Relaxed structures: Pm-3m NiAl(110) on Pm-3m HfIr3(100)

4 cells of NiAl(110) on 3 of HfIr3(100), with [001] along [011]; the film is strained by +3.0% and −2.8% in the plane and +0.5% along its normal. The learned potential PET-MAD placed the film on the substrate, for up to three pairs of terminations. DFT then relaxed up to 6 Å on each side of the interface, with the rest of the substrate held and the rest of the film rigid, and the same atoms of each slab alone.

The interface (24 Al, 9 Hf, 27 Ir and 24 Ni atoms), relaxed in r2SCAN+rVV10:
84
Lattice="3.926 3.926 0 -7.852 3.926 0 0 0 35.84" pbc="T T F"
Ir -1.96 1.959 6.882
Hf -3.925 3.925 6.874
Hf 0.001 3.925 6.874
Ir -5.886 5.885 6.882
Ir -1.96 5.885 6.882
Hf -3.925 7.851 6.874
Ir 0.003 1.96 8.791
Ir -5.887 3.926 8.791
Ir -1.961 3.926 8.791
Ir 1.965 3.926 8.791
Ir -3.923 5.886 8.791
Ir 0.003 5.886 8.791
Hf -0.003 0.001 10.803
Ir -1.964 1.963 10.761
Ir 1.962 1.963 10.761
Hf -3.929 3.927 10.803
Hf -0.003 3.927 10.803
Ir -1.964 5.889 10.761
Ir 0 1.962 12.742
Ir -5.897 3.93 12.736
Ir -1.958 3.921 12.735
Ir 1.963 3.925 12.74
Ir -3.931 5.896 12.738
Ir 0.003 5.881 12.737
Hf -0.013 0.012 14.696
Ir -1.963 1.962 14.749
Hf -3.927 3.926 14.659
Hf 0.012 3.913 14.684
Ir -1.963 5.888 14.72
Ir 1.962 1.963 14.758
Ir -3.931 1.974 16.605
Ir -5.871 3.914 16.605
Ir -1.974 3.93 16.602
Ir -3.916 5.869 16.608
Ir -0.006 1.968 16.73
Ir 1.956 3.929 16.727
Al -3.911 3.909 18.376
Al -1.946 5.871 18.432
Al -0.939 0.936 18.804
Al 0.992 2.932 18.807
Ni -1.414 3.328 18.905
Ni -6.394 4.471 18.922
Ni 0.592 5.335 18.904
Ni -4.469 6.393 18.922
Ni -4.87 2.918 20.587
Ni -2.92 4.868 20.588
Ni 0.028 1.932 20.837
Ni 1.992 3.895 20.835
Al -0.476 4.4 20.833
Al -3.389 7.312 20.844
Al -2.433 2.428 20.862
Al -5.359 5.359 20.87
Al -3.89 3.887 22.781
Al -1.926 5.851 22.776
Al -0.948 0.943 22.868
Al 1.019 2.906 22.867
Ni -1.426 3.396 22.874
Ni -6.351 4.377 22.88
Ni 0.526 5.353 22.875
Ni -4.377 6.345 22.881
Ni 0.035 1.926 24.898
Al -2.419 2.416 24.887
Ni -4.873 2.908 24.898
Ni 1.998 3.889 24.898
Al -0.456 4.379 24.887
Ni -2.91 4.871 24.898
Al -5.364 5.361 24.887
Al -3.401 7.324 24.887
Al -0.946 0.944 26.939
Al 1.017 2.906 26.939
Ni -1.436 3.397 26.886
Al -3.89 3.888 26.939
Ni -6.344 4.378 26.886
Ni 0.527 5.36 26.886
Al -1.927 5.851 26.939
Ni -4.381 6.341 26.886
Ni 0.038 1.924 28.89
Ni -4.87 2.905 28.89
Ni 2.001 3.887 28.89
Ni -2.907 4.869 28.89
Al -2.416 2.417 29.009
Al -0.453 4.38 29.009
Al -5.361 5.362 29.009
Al -3.397 7.324 29.009

The strained slab of Pm-3m NiAl(110) alone (24 Al and 24 Ni atoms), relaxed in r2SCAN+rVV10:
48
Lattice="3.926 3.926 0 -7.852 3.926 0 0 0 24" pbc="T T F"
Al -0.936 0.931 6.818
Al 1.027 2.894 6.818
Al -3.881 3.876 6.818
Al -1.918 5.838 6.818
Ni -1.427 3.385 6.997
Ni -6.335 4.366 6.997
Ni 0.536 5.348 6.997
Ni -4.371 6.329 6.997
Ni 0.045 1.913 8.942
Al -2.409 2.403 8.937
Ni -4.862 2.894 8.942
Ni 2.008 3.876 8.942
Al -0.446 4.366 8.937
Ni -2.899 4.857 8.942
Al -5.353 5.348 8.937
Al -3.39 7.311 8.937
Al -0.936 0.931 10.979
Al 1.027 2.894 10.979
Ni -1.427 3.385 10.978
Al -3.881 3.876 10.979
Ni -6.335 4.366 10.978
Ni 0.536 5.348 10.978
Al -1.918 5.838 10.979
Ni -4.372 6.329 10.978
Ni 0.045 1.913 13.023
Al -2.409 2.403 13.013
Ni -4.863 2.894 13.023
Ni 2.008 3.876 13.023
Al -0.446 4.366 13.013
Ni -2.9 4.857 13.023
Al -5.354 5.348 13.013
Al -3.39 7.311 13.013
Ni -1.426 3.384 15.012
Ni -6.334 4.365 15.012
Ni 0.537 5.347 15.012
Ni -4.371 6.328 15.012
Al -0.936 0.93 15.065
Al 1.027 2.893 15.065
Al -3.88 3.875 15.065
Al -1.917 5.838 15.065
Ni 0.048 1.911 17.015
Ni -4.86 2.892 17.015
Ni 2.011 3.874 17.015
Ni -2.897 4.855 17.015
Al -2.406 2.404 17.135
Al -0.443 4.367 17.135
Al -5.35 5.348 17.135
Al -3.387 7.311 17.135

The interface (24 Al, 9 Hf, 27 Ir and 24 Ni atoms), relaxed in r2SCAN+rVV10:
84
Lattice="3.926 3.926 0 -7.852 3.926 0 0 0 35.84" pbc="T T F"
Ir -3.924 1.965 6.807
Ir 0.002 1.965 6.807
Ir -5.885 3.92 6.807
Ir -1.959 3.92 6.807
Ir 1.967 3.92 6.807
Ir -3.924 5.891 6.807
Hf 0.002 0.002 8.698
Ir -1.962 1.962 8.656
Hf -3.924 3.928 8.698
Hf 0.002 3.928 8.698
Ir -5.888 5.888 8.656
Ir -1.962 5.888 8.656
Ir -3.923 1.962 10.643
Ir 0.003 1.962 10.643
Ir -5.888 3.924 10.643
Ir -1.962 3.924 10.643
Ir 1.964 3.924 10.643
Ir -3.923 5.888 10.643
Ir -1.962 1.964 12.591
Hf -3.924 3.925 12.595
Hf -0.001 3.928 12.596
Ir -5.886 5.886 12.591
Ir -1.961 5.887 12.593
Hf -3.922 7.848 12.596
Ir -3.924 1.972 14.589
Ir 0.002 1.962 14.553
Ir -5.876 3.924 14.589
Ir -1.972 3.924 14.591
Ir 1.965 3.925 14.559
Ir -3.924 5.876 14.587
Hf -3.926 3.926 16.444
Hf -0.023 3.95 16.421
Hf -3.897 7.824 16.418
Ir -1.902 1.903 16.565
Ir 1.907 2.02 16.565
Ir -1.961 5.887 16.68
Al 0.006 1.956 18.586
Al 1.969 3.918 18.585
Ni -2.537 2.532 18.869
Al -4.937 2.899 18.876
Ni -0.519 4.445 18.929
Al -2.899 4.934 18.876
Ni -5.301 5.301 18.866
Ni -3.394 7.316 18.923
Ni -0.945 0.944 20.697
Ni 0.965 2.959 20.698
Al -1.462 3.402 20.871
Ni -3.917 3.916 20.858
Al -6.371 4.426 20.869
Al 0.523 5.385 20.871
Ni -1.954 5.878 20.911
Al -4.43 6.37 20.869
Al 0.013 1.948 22.837
Al 1.976 3.911 22.836
Ni -2.445 2.442 22.91
Al -4.889 2.935 22.909
Ni -0.483 4.408 22.898
Al -2.936 4.886 22.909
Ni -5.379 5.377 22.909
Ni -3.416 7.339 22.896
Ni -0.968 0.966 24.934
Ni 0.995 2.929 24.934
Al -1.458 3.419 24.924
Ni -3.912 3.91 24.934
Al -6.366 4.401 24.924
Al 0.505 5.382 24.924
Ni -1.949 5.873 24.934
Al -4.403 6.364 24.924
Ni -2.439 2.437 26.923
Ni -0.476 4.4 26.923
Ni -5.383 5.381 26.923
Ni -3.42 7.344 26.923
Al 0.015 1.946 26.976
Al -4.893 2.928 26.976
Al 1.978 3.909 26.976
Al -2.93 4.891 26.976
Ni -0.965 0.964 28.926
Ni 0.998 2.927 28.926
Ni -3.909 3.908 28.926
Ni -1.946 5.871 28.926
Al -1.455 3.42 29.046
Al -6.363 4.401 29.046
Al 0.508 5.383 29.046
Al -4.4 6.364 29.046
